Relaxed surfaces of LaPt6B2 (R-3m)

Miller indices refer to the conventional cell with roughly a = 5.6 Å, c = 15.4 Å. A slab's termination, or an adsorbate's site, needn't be the most stable one. Unless it was free, the lattice is the bulk crystal's, which may come from another functional.

A (0001) slab (4 B, 2 La and 12 Pt atoms), relaxed in RPBE:
18
Lattice="5.713 0 0 -2.8565 4.9476 0 0 0 23.7382" pbc="T T F"
Pt 2.857 0.003 7.77
Pt 1.43 2.473 7.77
Pt 4.283 2.473 7.77
La 0 0 9.243
B 2.857 1.649 9.218
B 0 3.298 9.221
Pt -1.418 2.48 10.718
Pt 1.418 2.48 10.718
Pt 0 4.936 10.718
Pt 1.418 0.819 13.02
Pt 4.295 0.819 13.02
Pt 2.857 3.31 13.02
B 0 0 14.517
B 2.857 1.649 14.521
La 0 3.298 14.495
Pt 1.43 0.826 15.968
Pt 4.283 0.826 15.968
Pt 2.857 3.296 15.968

A (0001) slab with C added as an adsorbate (4 B, 1 C, 2 La and 12 Pt atoms), relaxed in RPBE with the first 9 atoms held:
19
Lattice="5.713 0 0 -2.8565 4.9476 0 0 0 23.7382" pbc="T T F"
Pt 2.857 0.003 6.52
Pt 1.43 2.473 6.52
Pt 4.283 2.473 6.52
La 0 0 7.993
B 2.857 1.649 7.968
B 0 3.298 7.971
Pt -1.418 2.48 9.468
Pt 1.418 2.48 9.468
Pt 0 4.936 9.468
Pt 1.41 0.824 11.791
Pt 4.286 0.824 11.794
Pt 2.848 3.315 11.791
B 5.705 0.004 13.179
B 2.844 1.656 13.182
La -0.011 3.305 13.228
Pt 1.433 0.845 14.828
Pt 4.247 0.846 14.828
Pt 2.841 3.284 14.828
C 5.696 0.01 15.896

A (0001) slab with C added as an adsorbate (4 B, 1 C, 2 La and 12 Pt atoms), relaxed in RPBE with the first 9 atoms held:
19
Lattice="5.713 0 0 -2.8565 4.9476 0 0 0 23.7382" pbc="T T F"
Pt 2.857 0.003 6.52
Pt 1.43 2.473 6.52
Pt 4.283 2.473 6.52
La 0 0 7.993
B 2.857 1.649 7.968
B 0 3.298 7.971
Pt -1.418 2.48 9.468
Pt 1.418 2.48 9.468
Pt 0 4.936 9.468
Pt 1.451 0.838 11.791
Pt 4.306 0.837 11.787
Pt 2.878 3.31 11.787
B 0.022 0.013 13.182
B 2.882 1.664 13.198
La 0.027 3.314 13.216
Pt 1.437 0.83 14.829
Pt 4.346 0.827 14.837
Pt 2.89 3.35 14.837
C 2.89 1.668 15.877

A (0001) slab with CH3 added as an adsorbate (4 B, 1 C, 3 H, 2 La and 12 Pt atoms), relaxed in RPBE with the first 9 atoms held:
22
Lattice="5.713 0 0 -2.8565 4.9476 0 0 0 23.7382" pbc="T T F"
Pt 2.857 0.003 6.52
Pt 1.43 2.473 6.52
Pt 4.283 2.473 6.52
La 0 0 7.993
B 2.857 1.649 7.968
B 0 3.298 7.971
Pt -1.418 2.48 9.468
Pt 1.418 2.48 9.468
Pt 0 4.936 9.468
Pt -0.09 1.604 11.769
Pt -1.512 4.067 11.769
Pt 2.751 1.588 11.91
B 1.269 0.731 13.289
B 4.196 2.421 13.293
La 1.328 4.064 13.259
Pt -0.124 1.579 14.719
Pt -1.55 4.049 14.719
Pt 2.732 1.577 14.777
C 2.713 1.562 16.892
H 2.796 0.523 17.239
H 1.767 1.992 17.246
H 3.552 2.148 17.283

A (0001) slab (4 B, 2 La and 12 Pt atoms), relaxed in RPBE with the first 9 atoms held:
18
Lattice="5.713 0 0 -2.8565 4.9476 0 0 0 23.7382" pbc="T T F"
Pt 2.857 0.003 6.52
Pt 1.43 2.473 6.52
Pt 4.283 2.473 6.52
La 0 0 7.993
B 2.857 1.649 7.968
B 0 3.298 7.971
Pt -1.418 2.48 9.468
Pt 1.418 2.48 9.468
Pt 0 4.936 9.468
Pt -0.063 1.619 11.817
Pt 2.784 1.607 11.822
Pt -1.486 4.083 11.817
B 1.317 0.76 13.337
B 4.202 2.426 13.339
La 1.35 4.077 13.317
Pt -0.103 1.592 14.788
Pt 2.758 1.592 14.758
Pt -1.529 4.062 14.788
